Relaxed structures from a DFT study of interstitial H in a stack of monoclinic ZrO2(010) between TiN(001) electrodes with 5.5 more O per nm²

They can include metastable forms and reference structures, such as a clean host or a free molecule. Learned potentials proposed many of the starting structures, and made any amorphous part.

A periodic cell (HN60O124Ti60Zr56), relaxed in r2SCAN:
301
Lattice="10.6607 0 0 3.6445 10.1684 0 0.5174 -0.2549 30.6042" pbc="T T T"
Ti 5.845 7.712 0.015
Ti 8.297 9.287 0.011
N 11.265 2.253 0.117
N 11.964 6.406 0.144
Ti 9.876 6.662 0.073
N 6.124 9.854 0.117
N 8.942 0.427 0.204
N 4.843 1.321 0.153
N 7.22 3.04 0.163
N 3.061 3.896 0.201
N 5.417 5.63 0.195
N 7.849 7.244 0.235
N 3.688 8.146 0.198
N 10.233 8.949 0.229
N 9.576 4.7 0.254
Ti 11.333 2.155 2.147
N 0.371 0.087 2.228
Ti 8.986 0.503 2.208
N 6.891 0.926 2.201
Ti 4.805 1.354 2.188
N 2.744 1.767 2.201
N 9.271 2.594 2.199
Ti 7.214 3.023 2.222
N 5.126 3.473 2.174
Ti 3.047 3.836 2.232
N 11.664 4.294 2.172
N 7.507 5.146 2.225
N 3.375 6.029 2.187
N 9.91 6.824 2.218
N 5.769 7.725 2.198
Ti 3.697 8.197 2.221
N 12.288 8.542 2.197
N 8.157 9.393 2.168
Ti 6.065 9.89 2.186
Ti 9.588 4.673 2.262
Ti 5.43 5.588 2.263
Ti 11.981 6.419 2.253
Ti 7.843 7.255 2.277
Ti 10.236 8.986 2.268
N 4.816 1.343 4.319
Ti 2.747 1.757 4.334
N 11.348 2.186 4.323
Ti 9.286 2.599 4.346
N 7.21 3.036 4.328
Ti 5.126 3.455 4.328
N 3.064 3.882 4.333
Ti 11.674 4.279 4.306
Ti 7.514 5.143 4.348
N 5.447 5.592 4.341
Ti 3.378 6.012 4.308
N 11.975 6.417 4.337
Ti 9.905 6.831 4.345
Ti 5.76 7.725 4.322
N 3.694 8.136 4.348
N 10.217 8.965 4.346
Ti 8.148 9.405 4.288
N 6.077 9.827 4.324
Ti 0.36 0.095 4.38
N 8.958 0.502 4.35
Ti 6.895 0.924 4.351
N 9.595 4.713 4.352
N 7.833 7.274 4.357
Ti 12.289 8.558 4.357
Ti 4.806 1.308 6.441
Ti 7.238 3.027 6.426
Ti 3.055 3.886 6.447
Ti 9.605 4.678 6.443
Ti 5.432 5.623 6.428
Ti 11.999 6.394 6.424
Ti 7.813 7.307 6.436
Ti 10.187 8.984 6.432
N 0.345 0.082 6.514
Ti 8.954 0.541 6.463
N 6.89 0.923 6.486
N 2.76 1.76 6.451
Ti 11.354 2.205 6.487
N 9.289 2.604 6.495
N 5.148 3.465 6.45
N 11.672 4.3 6.503
N 7.523 5.158 6.467
N 3.38 6.011 6.49
N 9.899 6.832 6.49
N 5.752 7.716 6.491
Ti 3.701 8.109 6.453
N 12.282 8.557 6.498
N 8.14 9.393 6.46
Ti 6.083 9.822 6.478
N 4.866 1.411 8.41
N 3.131 3.844 8.439
N 5.473 5.572 8.428
N 11.963 6.473 8.419
N 5.975 9.826 8.438
N 11.4 2.166 8.474
N 7.226 3.033 8.513
N 9.571 4.691 8.468
N 7.853 7.282 8.511
N 10.191 8.95 8.465
N 8.929 0.553 8.603
Ti 5.156 3.476 8.569
Ti 9.927 6.744 8.638
N 3.672 8.112 8.585
Ti 0.319 0.15 8.716
Ti 6.901 0.972 8.667
Ti 7.464 5.168 8.717
Ti 12.249 8.497 8.668
Ti 5.723 7.761 8.8
Ti 11.754 4.261 8.944
Ti 3.348 6.004 8.908
Ti 2.893 1.637 9.013
Ti 9.324 2.699 9.032
Ti 8.28 9.22 9.018
O 3.716 0.387 10.269
O 2.085 5.164 10.33
O 5.094 3.391 10.528
O 10.665 3.558 10.469
O 7.463 5.07 10.547
O 10.146 6.251 10.513
O 10.73 0.55 10.635
O 6.801 0.821 10.598
O 4.323 6.106 10.594
O 6.092 8.129 10.55
O 12.006 8.588 10.573
O 2.477 2.498 10.683
O 8.938 8.607 10.743
O 8.551 2.528 10.951
Zr 8.778 0.284 11.478
Zr 3.525 4.4 11.53
Zr 9.133 4.649 11.543
Zr 6.417 2.505 11.838
Zr 11.523 2.156 11.931
Zr 10.586 7.607 11.957
Zr 7.836 9.757 11.96
Zr 5.227 7.2 12.128
O 4.885 1.274 12.787
O 9.096 6.271 12.844
O 3.648 6.053 12.95
O 10.045 1.093 12.991
O 2.153 0.94 13.105
O 2.262 3.57 13.061
O 10.335 3.63 13.098
O 4.986 3.682 13.117
O 7.663 3.709 13.107
O 12.052 8.87 13.051
O 7.464 1.115 13.158
O 4.148 8.576 13.162
O 6.734 8.582 13.182
O 9.396 8.813 13.242
O 11.635 6.321 13.314
O 6.389 6.156 13.393
Zr 3.589 2.256 14.081
Zr 13.298 7.392 14.082
Zr 8.922 2.334 14.167
Zr 8.042 7.291 14.22
Zr 6.222 4.534 14.61
Zr 11.557 4.631 14.559
Zr 5.343 9.621 14.559
Zr 10.742 9.706 14.621
O 3.443 0.56 15.27
O 8.725 0.652 15.403
O 2.511 5.714 15.412
O 7.867 5.666 15.431
O 4.782 3.156 15.642
O 2.131 3.166 15.65
O 7.461 3.175 15.738
O 10.145 3.238 15.666
O 3.899 8.262 15.704
O 6.568 8.284 15.741
O 9.247 8.288 15.72
O 11.904 8.315 15.701
O 0.772 0.605 15.981
O 6.081 0.633 16.013
O 5.204 5.662 16.043
O 10.55 5.713 16.004
Zr 3.525 4.492 16.652
Zr 8.9 4.583 16.8
Zr 8.022 9.687 16.76
Zr 13.364 9.679 16.753
Zr 6.186 2.31 17.227
Zr 11.52 2.301 17.193
Zr 5.361 7.401 17.187
Zr 10.638 7.405 17.207
O 4.453 1.242 17.91
O 9.82 1.223 17.934
O 8.952 6.308 17.952
O 3.639 6.184 18.06
O 2.294 3.686 18.217
O 4.95 3.725 18.327
O 7.636 3.69 18.293
O 10.308 3.698 18.324
O 4.078 8.712 18.335
O 6.759 8.778 18.259
O 9.419 8.797 18.342
O 12.078 8.81 18.252
O 1.798 1.214 18.649
O 7.116 1.238 18.681
O 6.253 6.302 18.676
O 11.614 6.336 18.667
H 3.964 5.618 18.779
Zr 3.516 2.307 19.382
Zr 8.873 2.298 19.394
Zr 7.988 7.396 19.395
Zr 13.241 7.506 19.469
Zr 6.273 4.569 19.85
Zr 11.56 4.61 19.814
Zr 5.365 9.678 19.832
Zr 10.669 9.699 19.833
O 3.457 0.581 20.517
O 8.79 0.577 20.525
O 2.665 5.682 20.479
O 7.968 5.665 20.533
O 2.135 3.227 20.918
O 4.805 3.197 20.864
O 10.126 3.212 20.863
O 3.92 8.309 20.892
O 6.583 8.285 20.933
O 9.254 8.287 20.881
O 11.915 8.291 20.929
O 7.48 3.196 20.979
O 0.783 0.613 21.266
O 6.124 0.59 21.295
O 5.304 5.667 21.286
O 10.638 5.675 21.29
Zr 3.583 4.591 22
Zr 8.912 4.583 22.029
Zr 8.027 9.672 22.01
Zr 13.381 9.715 22.031
Zr 11.522 2.349 22.436
Zr 6.189 2.321 22.458
Zr 5.339 7.385 22.461
Zr 10.647 7.395 22.451
O 4.479 1.221 23.14
O 3.604 6.312 23.132
O 8.933 6.321 23.147
O 9.804 1.245 23.186
O 2.307 3.721 23.479
O 4.976 3.706 23.547
O 7.655 3.711 23.547
O 10.313 3.729 23.532
O 4.086 8.777 23.53
O 6.756 8.767 23.477
O 9.418 8.784 23.538
O 12.084 8.795 23.46
O 1.818 1.232 23.806
O 7.154 1.262 23.884
O 6.258 6.296 23.927
O 11.621 6.315 23.881
Zr 3.516 2.307 24.596
Zr 7.962 7.372 24.629
Zr 13.301 7.375 24.604
Zr 8.885 2.341 24.671
Zr 5.307 9.73 25.033
Zr 10.668 9.715 24.994
Zr 6.273 4.564 25.119
Zr 11.602 4.629 25.097
O 3.337 0.61 25.734
O 7.924 5.715 25.83
O 8.641 0.696 25.875
O 2.623 5.688 25.867
O 4.835 3.132 26.078
O 2.192 3.174 26.136
O 10.216 3.285 26.056
O 3.841 8.306 26.054
O 9.198 8.288 26.094
O 11.885 8.383 26.086
O 6.491 8.337 26.178
O 5.877 0.541 26.348
O 11.246 0.682 26.312
O 7.526 3.234 26.305
O 10.576 5.845 26.411
O 5.201 5.609 26.469
Zr 7.89 9.651 27.235
Zr 3.623 4.415 27.304
Zr 9.091 4.681 27.297
Zr 13.314 9.679 27.261
Zr 5.119 7.34 27.541
Zr 6.214 2.116 27.576
Zr 10.589 7.655 27.615
Zr 11.571 2.257 27.654
O 4.434 1.146 28.378
O 4.208 8.933 28.466
O 10.034 3.317 28.585
O 2.069 3.791 28.633
O 12.266 8.388 28.64
O 2.094 0.806 28.664
O 7.448 0.96 28.688
O 10.215 0.985 28.701
O 5.274 3.525 28.701
O 3.901 5.998 28.669
O 9.152 8.799 28.671
O 7.769 4.835 28.772
O 10.139 6.164 28.818
O 6.587 7.632 28.791
Ti 0.765 -0.109 29.979
Ti 3.353 1.243 30.063
Ti 9.805 2.401 30.272
Ti 7.4 0.768 30.49
Ti 12.303 4.019 30.547
Ti 7.965 4.891 30.537
Ti 5.523 3.34 30.594
Ti 3.895 5.901 30.59
Ti 12.686 8.304 30.571

A periodic cell (HN60O124Ti60Zr56), relaxed in r2SCAN:
301
Lattice="10.6607 0 0 3.6445 10.1684 0 0.5174 -0.2549 30.6042" pbc="T T T"
Ti 5.844 7.714 0.016
Ti 8.297 9.289 0.021
N 11.266 2.252 0.116
N 11.964 6.407 0.143
Ti 9.873 6.661 0.074
N 6.122 9.854 0.116
N 8.94 0.427 0.205
N 4.842 1.322 0.151
N 7.218 3.04 0.159
N 3.062 3.896 0.198
N 5.416 5.63 0.193
N 7.849 7.243 0.233
N 3.688 8.147 0.195
N 10.232 8.95 0.229
N 9.574 4.701 0.253
Ti 11.333 2.155 2.147
N 0.37 0.088 2.225
Ti 8.984 0.504 2.208
N 6.889 0.926 2.199
Ti 4.805 1.355 2.187
N 2.743 1.768 2.198
N 9.269 2.594 2.195
Ti 7.213 3.024 2.221
N 5.126 3.473 2.171
Ti 3.047 3.834 2.231
N 11.664 4.294 2.169
N 7.506 5.146 2.223
N 3.375 6.03 2.184
N 9.909 6.824 2.216
N 5.769 7.726 2.196
Ti 3.697 8.197 2.221
N 12.287 8.542 2.195
N 8.156 9.393 2.166
Ti 6.064 9.891 2.185
Ti 9.586 4.674 2.261
Ti 5.431 5.588 2.261
Ti 11.979 6.42 2.252
Ti 7.842 7.253 2.275
Ti 10.234 8.986 2.268
N 8.957 0.502 4.35
Ti 6.894 0.924 4.349
N 4.815 1.343 4.318
Ti 2.745 1.758 4.333
N 11.347 2.186 4.321
Ti 9.284 2.599 4.343
N 7.208 3.036 4.327
Ti 5.125 3.455 4.326
N 3.064 3.882 4.332
Ti 11.673 4.279 4.302
Ti 7.512 5.143 4.347
N 5.446 5.592 4.34
Ti 3.378 6.012 4.305
N 11.974 6.417 4.336
Ti 9.904 6.832 4.344
Ti 5.759 7.726 4.32
N 3.692 8.137 4.347
N 10.216 8.966 4.346
Ti 8.146 9.406 4.284
N 6.076 9.828 4.323
Ti 0.359 0.095 4.378
N 9.593 4.713 4.351
N 7.831 7.274 4.357
Ti 12.288 8.558 4.354
Ti 4.805 1.307 6.442
N 2.758 1.761 6.449
Ti 7.236 3.027 6.425
N 5.147 3.465 6.449
Ti 3.053 3.886 6.446
Ti 9.604 4.677 6.441
Ti 5.432 5.623 6.426
Ti 11.998 6.394 6.423
Ti 7.812 7.309 6.436
Ti 10.183 8.985 6.434
N 0.343 0.082 6.513
Ti 8.952 0.541 6.462
N 6.888 0.923 6.486
Ti 11.352 2.206 6.486
N 9.287 2.603 6.491
N 11.67 4.299 6.498
N 7.522 5.158 6.464
N 3.379 6.011 6.487
N 9.899 6.832 6.488
N 5.751 7.716 6.489
Ti 3.7 8.11 6.451
N 12.28 8.557 6.496
N 8.138 9.394 6.452
Ti 6.083 9.823 6.478
N 4.862 1.412 8.411
N 3.129 3.848 8.438
N 5.474 5.571 8.425
N 11.963 6.472 8.418
N 5.974 9.829 8.437
N 11.398 2.167 8.473
N 7.225 3.033 8.512
N 9.572 4.689 8.466
N 7.854 7.281 8.511
N 10.186 8.949 8.468
N 8.926 0.554 8.604
Ti 5.157 3.477 8.572
Ti 9.929 6.74 8.636
N 3.669 8.112 8.582
Ti 0.318 0.152 8.72
Ti 6.896 0.972 8.672
Ti 7.464 5.168 8.719
Ti 12.249 8.498 8.671
Ti 5.718 7.759 8.796
Ti 3.346 6.001 8.91
Ti 2.894 1.635 9.017
Ti 9.321 2.699 9.038
Ti 11.753 4.258 8.952
Ti 8.279 9.21 9.043
O 3.711 0.39 10.279
O 2.083 5.164 10.332
O 5.094 3.389 10.529
O 10.662 3.558 10.47
O 7.464 5.069 10.546
O 10.141 6.254 10.51
O 6.087 8.125 10.539
O 10.732 0.549 10.632
O 6.792 0.824 10.599
O 4.324 6.101 10.585
O 12.004 8.589 10.569
O 2.474 2.504 10.68
O 8.926 8.616 10.756
O 8.549 2.526 10.948
Zr 8.778 0.286 11.477
Zr 3.527 4.4 11.534
Zr 9.134 4.648 11.549
Zr 6.413 2.507 11.849
Zr 11.532 2.152 11.942
Zr 10.58 7.606 11.959
Zr 7.834 9.786 11.985
Zr 5.229 7.201 12.124
O 4.891 1.289 12.819
O 9.088 6.276 12.838
O 3.645 6.059 12.93
O 10.047 1.089 12.989
O 12.047 8.874 13.042
O 2.165 0.946 13.108
O 2.265 3.57 13.071
O 10.34 3.628 13.096
O 4.986 3.693 13.121
O 7.665 3.708 13.106
O 4.15 8.579 13.147
O 7.47 1.114 13.152
O 6.733 8.585 13.178
O 9.391 8.815 13.247
O 11.629 6.326 13.305
O 6.38 6.16 13.403
Zr 3.589 2.285 14.13
Zr 13.299 7.396 14.071
Zr 8.926 2.334 14.165
Zr 8.033 7.291 14.222
Zr 6.221 4.531 14.618
Zr 11.577 4.63 14.559
Zr 5.344 9.617 14.565
Zr 10.745 9.7 14.614
O 3.436 0.565 15.284
O 8.716 0.655 15.404
O 2.529 5.716 15.368
O 7.89 5.651 15.414
O 2.14 3.198 15.685
O 4.783 3.186 15.663
O 7.468 3.165 15.735
O 10.155 3.237 15.66
O 3.898 8.289 15.679
O 9.242 8.27 15.726
O 11.901 8.313 15.69
O 6.556 8.284 15.751
O 0.772 0.623 15.972
O 6.058 0.615 15.992
O 10.566 5.708 16.013
O 5.245 5.671 16.057
Zr 3.539 4.609 16.741
Zr 13.369 9.68 16.746
Zr 8.919 4.582 16.784
Zr 8.003 9.66 16.762
Zr 6.178 2.273 17.191
Zr 11.541 2.31 17.185
Zr 5.304 7.384 17.22
Zr 10.641 7.404 17.201
O 4.451 1.214 17.917
O 9.828 1.226 17.922
O 3.599 6.308 17.948
O 8.944 6.297 17.954
O 12.081 8.791 18.237
O 2.308 3.695 18.258
O 4.981 3.673 18.312
O 7.646 3.684 18.285
O 10.316 3.692 18.322
O 4.091 8.794 18.337
O 6.761 8.756 18.286
O 9.422 8.786 18.342
O 1.809 1.227 18.657
O 7.128 1.229 18.668
O 6.244 6.292 18.717
O 11.595 6.314 18.673
Zr 3.529 2.312 19.375
Zr 8.894 2.275 19.38
Zr 7.995 7.381 19.401
Zr 13.285 7.421 19.366
Zr 6.32 4.484 19.746
Zr 11.568 4.594 19.819
Zr 5.378 9.682 19.824
Zr 10.688 9.677 19.821
O 3.467 0.594 20.526
O 8.799 0.569 20.514
O 7.941 5.645 20.547
O 2.644 5.676 20.531
H 4.881 6.346 20.452
O 2.136 3.203 20.945
O 10.129 3.199 20.861
O 4.817 3.276 20.869
O 3.948 8.253 20.875
O 9.26 8.282 20.88
O 11.923 8.286 20.92
O 7.482 3.176 20.964
O 6.596 8.295 20.973
O 5.249 5.793 21.159
O 0.779 0.581 21.272
O 6.128 0.593 21.283
O 10.623 5.665 21.286
Zr 3.521 4.571 22.034
Zr 8.916 4.579 22.024
Zr 8.045 9.681 22.002
Zr 13.368 9.675 21.993
Zr 11.501 2.318 22.438
Zr 10.665 7.391 22.434
Zr 6.192 2.321 22.452
Zr 5.352 7.495 22.546
O 4.479 1.235 23.136
O 9.783 1.222 23.168
O 3.647 6.315 23.154
O 8.952 6.312 23.156
O 2.296 3.717 23.492
O 4.976 3.731 23.524
O 7.652 3.704 23.537
O 10.309 3.707 23.534
O 4.088 8.805 23.545
O 6.767 8.797 23.513
O 9.428 8.78 23.53
O 12.092 8.781 23.459
O 1.814 1.232 23.819
O 7.144 1.261 23.884
O 6.286 6.287 23.87
O 11.64 6.295 23.864
Zr 3.516 2.303 24.606
Zr 7.983 7.368 24.625
Zr 13.296 7.362 24.615
Zr 8.884 2.328 24.661
Zr 10.669 9.71 24.993
Zr 6.273 4.564 25.114
Zr 11.59 4.624 25.104
Zr 5.304 9.752 25.071
O 3.333 0.622 25.753
O 7.907 5.72 25.828
O 8.639 0.69 25.872
O 2.604 5.689 25.88
O 4.836 3.135 26.067
O 2.188 3.175 26.139
O 10.207 3.281 26.058
O 3.837 8.311 26.058
O 9.2 8.286 26.091
O 11.882 8.378 26.086
O 6.49 8.339 26.183
O 5.874 0.537 26.344
O 11.233 0.695 26.324
O 7.518 3.235 26.296
O 5.186 5.621 26.44
O 10.557 5.846 26.399
Zr 7.893 9.641 27.246
Zr 3.624 4.414 27.309
Zr 9.083 4.676 27.297
Zr 13.305 9.68 27.272
Zr 5.116 7.34 27.545
Zr 6.212 2.11 27.576
Zr 10.589 7.652 27.62
Zr 11.568 2.266 27.669
O 4.437 1.141 28.377
O 4.209 8.938 28.463
O 10.024 3.319 28.587
O 2.066 3.799 28.633
O 12.267 8.384 28.64
O 2.094 0.809 28.665
O 7.449 0.956 28.683
O 10.213 0.988 28.708
O 5.27 3.525 28.691
O 3.907 5.995 28.666
O 9.156 8.794 28.669
O 7.761 4.837 28.768
O 10.141 6.157 28.814
O 6.588 7.637 28.788
Ti 0.763 -0.108 29.984
Ti 3.35 1.242 30.067
Ti 9.803 2.401 30.28
Ti 7.4 0.767 30.49
Ti 7.962 4.891 30.535
Ti 5.521 3.338 30.595
Ti 12.302 4.023 30.558
Ti 3.896 5.901 30.595
Ti 12.686 8.303 30.581

A periodic cell (N60O124Ti60Zr56), relaxed in HSE06:
300
Lattice="10.6607 0 0 3.6445 10.1684 0 0.5174 -0.2549 30.6042" pbc="T T T"
Ti 4.983 3.643 0.004
Ti 9.866 6.654 0.084
Ti 5.817 7.69 0.05
N 6.155 9.851 0.117
N 8.92 0.415 0.208
N 4.848 1.318 0.175
N 11.169 2.311 0.151
N 7.201 3.054 0.194
N 3.041 3.92 0.22
N 5.391 5.635 0.211
N 11.951 6.409 0.165
N 3.667 8.143 0.221
N 10.221 8.941 0.242
N 9.546 4.707 0.27
N 7.845 7.245 0.252
N 0.362 0.087 2.239
Ti 8.951 0.511 2.208
N 6.867 0.938 2.205
Ti 4.807 1.353 2.192
N 2.727 1.766 2.213
Ti 11.284 2.16 2.15
N 9.239 2.609 2.218
N 5.104 3.48 2.183
N 11.643 4.305 2.175
N 7.487 5.157 2.241
N 3.354 6.043 2.192
N 9.898 6.824 2.23
N 5.746 7.735 2.207
Ti 3.675 8.236 2.22
N 12.277 8.545 2.205
N 8.136 9.395 2.171
Ti 6.065 9.919 2.194
Ti 7.213 3.024 2.253
Ti 2.996 3.811 2.259
Ti 9.601 4.673 2.299
Ti 5.38 5.593 2.304
Ti 11.975 6.427 2.282
Ti 7.835 7.259 2.315
Ti 10.213 8.994 2.297
N 8.937 0.507 4.344
N 4.794 1.349 4.326
Ti 2.72 1.757 4.343
N 11.333 2.187 4.32
N 7.182 3.048 4.332
Ti 5.094 3.482 4.326
N 3.052 3.883 4.335
Ti 11.668 4.263 4.313
Ti 7.476 5.166 4.345
Ti 3.38 6.015 4.306
N 11.953 6.42 4.34
Ti 9.873 6.851 4.346
Ti 5.761 7.718 4.318
Ti 8.153 9.391 4.294
N 6.055 9.83 4.33
Ti 0.316 0.111 4.382
Ti 6.892 0.92 4.358
Ti 9.267 2.587 4.355
N 9.572 4.72 4.353
N 5.433 5.601 4.355
N 7.817 7.279 4.374
N 3.673 8.143 4.351
Ti 12.251 8.583 4.359
N 10.201 8.97 4.359
Ti 8.911 0.552 6.442
N 2.741 1.762 6.424
Ti 7.23 3.04 6.401
N 5.133 3.48 6.442
Ti 3.019 3.884 6.422
Ti 9.617 4.682 6.404
Ti 5.393 5.644 6.407
Ti 12 6.39 6.399
Ti 7.804 7.313 6.43
Ti 3.684 8.109 6.445
Ti 10.15 8.978 6.429
N 0.312 0.093 6.491
N 6.862 0.936 6.499
Ti 4.795 1.306 6.461
Ti 11.316 2.217 6.461
N 9.262 2.61 6.489
N 11.655 4.299 6.501
N 7.512 5.154 6.462
N 3.362 6.022 6.483
N 9.896 6.821 6.483
N 5.729 7.731 6.503
N 12.271 8.558 6.499
N 8.116 9.403 6.46
Ti 6.086 9.825 6.5
N 4.84 1.487 8.397
N 3.117 3.844 8.412
N 5.448 5.593 8.424
N 11.961 6.456 8.42
N 5.88 9.881 8.43
N 11.359 2.173 8.452
N 7.202 3.044 8.501
N 9.578 4.687 8.454
N 7.875 7.253 8.511
N 10.189 8.916 8.466
N 8.893 0.576 8.577
Ti 5.116 3.515 8.565
Ti 9.965 6.642 8.649
N 3.648 8.106 8.559
Ti 0.277 0.209 8.712
Ti 6.904 1.047 8.674
Ti 7.456 5.153 8.709
Ti 12.24 8.479 8.672
Ti 5.647 7.733 8.783
Ti 11.758 4.217 8.94
Ti 3.329 5.98 8.912
Ti 2.925 1.562 9.042
Ti 9.305 2.716 9.032
Ti 8.363 9.068 9.079
O 3.787 0.278 10.221
O 2.105 5.083 10.32
O 5.082 3.428 10.531
O 10.652 3.546 10.462
O 7.503 5.069 10.515
O 10.175 6.231 10.52
O 6.056 8.091 10.493
O 10.691 0.559 10.605
O 6.771 0.849 10.58
O 2.459 2.387 10.649
O 4.278 6.141 10.596
O 12.001 8.61 10.551
O 8.968 8.555 10.779
O 8.527 2.54 10.931
Zr 8.756 0.307 11.479
Zr 3.552 4.451 11.576
Zr 9.144 4.642 11.562
Zr 11.535 2.151 11.947
Zr 6.407 2.527 11.854
Zr 10.611 7.586 11.983
Zr 7.901 9.787 11.983
Zr 5.24 7.229 12.132
O 4.87 1.315 12.789
O 9.111 6.285 12.839
O 10.022 1.122 12.949
O 3.684 6.078 12.948
O 2.281 3.573 13.047
O 12.057 8.873 13.038
O 7.463 1.126 13.143
O 10.351 3.634 13.101
O 5.001 3.699 13.13
O 7.671 3.711 13.096
O 6.762 8.613 13.146
O 2.13 0.981 13.159
O 4.178 8.579 13.175
O 9.418 8.822 13.243
O 11.664 6.331 13.314
O 6.399 6.184 13.398
Zr 3.586 2.297 14.148
Zr 13.317 7.407 14.098
Zr 8.926 2.344 14.175
Zr 8.045 7.302 14.225
Zr 6.232 4.555 14.628
Zr 11.585 4.638 14.58
Zr 5.369 9.629 14.589
Zr 10.764 9.71 14.633
O 3.462 0.572 15.28
O 8.742 0.653 15.386
O 2.54 5.717 15.366
O 7.905 5.662 15.405
O 2.142 3.209 15.675
O 4.787 3.206 15.666
O 7.466 3.185 15.727
O 10.151 3.248 15.662
O 3.912 8.309 15.687
O 6.58 8.296 15.738
O 9.267 8.289 15.716
O 11.92 8.328 15.697
O 0.787 0.627 15.984
O 6.089 0.634 16.001
O 5.252 5.681 16.047
O 10.581 5.708 16.016
Zr 3.556 4.615 16.752
Zr 8.919 4.588 16.802
Zr 8.044 9.678 16.766
Zr 13.389 9.689 16.766
Zr 6.191 2.306 17.226
Zr 11.541 2.311 17.199
Zr 5.331 7.389 17.223
Zr 10.671 7.398 17.215
O 4.482 1.224 17.92
O 9.839 1.236 17.928
O 3.63 6.31 17.934
O 8.981 6.306 17.947
O 2.312 3.686 18.245
O 12.126 8.772 18.248
O 4.98 3.686 18.332
O 7.648 3.684 18.281
O 10.32 3.692 18.323
O 4.127 8.783 18.335
O 6.794 8.769 18.267
O 9.458 8.781 18.338
O 1.826 1.223 18.648
O 7.151 1.221 18.661
O 6.295 6.309 18.677
O 11.629 6.312 18.671
Zr 3.53 2.305 19.373
Zr 8.87 2.296 19.379
Zr 8.01 7.386 19.385
Zr 13.342 7.393 19.381
Zr 6.243 4.595 19.832
Zr 11.574 4.6 19.821
Zr 5.395 9.681 19.826
Zr 10.719 9.679 19.827
O 3.467 0.586 20.526
O 8.794 0.586 20.529
O 2.631 5.669 20.53
O 7.96 5.665 20.535
O 2.131 3.212 20.93
O 4.794 3.207 20.874
O 10.119 3.21 20.862
O 3.949 8.29 20.875
O 6.608 8.293 20.942
O 9.277 8.286 20.875
O 11.941 8.292 20.928
O 7.462 3.213 20.967
O 0.782 0.597 21.259
O 6.131 0.582 21.279
O 5.299 5.663 21.298
O 10.62 5.663 21.285
Zr 3.58 4.587 21.992
Zr 8.908 4.579 22.004
Zr 8.053 9.67 21.992
Zr 13.398 9.679 21.983
Zr 6.19 2.311 22.438
Zr 11.519 2.324 22.425
Zr 5.35 7.381 22.447
Zr 10.674 7.384 22.418
O 4.495 1.21 23.141
O 8.956 6.304 23.144
O 9.817 1.219 23.175
O 3.633 6.297 23.152
O 2.314 3.703 23.485
O 7.662 3.692 23.544
O 10.319 3.7 23.529
O 6.787 8.743 23.485
O 4.111 8.76 23.525
O 9.452 8.763 23.522
O 12.115 8.771 23.461
O 4.989 3.678 23.561
O 1.831 1.22 23.807
O 7.171 1.246 23.866
O 6.28 6.285 23.925
O 11.637 6.304 23.88
Zr 3.517 2.296 24.579
Zr 8.892 2.314 24.628
Zr 7.988 7.338 24.593
Zr 13.317 7.357 24.584
Zr 5.333 9.718 25.021
Zr 10.706 9.698 24.962
Zr 6.271 4.562 25.109
Zr 11.591 4.617 25.081
O 3.349 0.603 25.727
O 7.917 5.704 25.828
O 8.661 0.68 25.857
O 2.607 5.676 25.873
O 10.192 3.273 26.05
O 3.859 8.289 26.048
O 4.805 3.137 26.094
O 2.171 3.175 26.141
O 9.234 8.267 26.068
O 11.904 8.376 26.091
O 6.512 8.34 26.21
O 5.908 0.53 26.329
O 11.272 0.656 26.32
O 7.5 3.235 26.319
O 10.562 5.812 26.427
O 5.194 5.6 26.476
Zr 7.959 9.624 27.159
Zr 13.337 9.659 27.22
Zr 3.591 4.435 27.287
Zr 9.065 4.655 27.277
Zr 5.125 7.326 27.544
Zr 6.178 2.12 27.558
Zr 11.556 2.257 27.64
Zr 10.607 7.629 27.606
O 4.427 1.063 28.381
O 4.213 8.936 28.471
O 10.041 3.323 28.589
O 2.057 3.794 28.643
O 12.258 8.405 28.646
O 2.042 0.882 28.734
O 7.392 1.021 28.726
O 10.188 0.97 28.674
O 5.254 3.483 28.732
O 3.897 5.993 28.677
O 9.144 8.747 28.659
O 7.808 4.837 28.806
O 10.187 6.178 28.85
O 6.535 7.566 28.845
Ti 0.689 -0.058 29.915
Ti 3.417 1.167 30.051
Ti 9.791 2.516 30.295
Ti 7.375 0.822 30.503
Ti 12.324 4.022 30.533
Ti 7.937 4.919 30.567
Ti 3.878 5.916 30.6
Ti 12.646 8.312 30.569
Ti 8.819 8.959 30.599
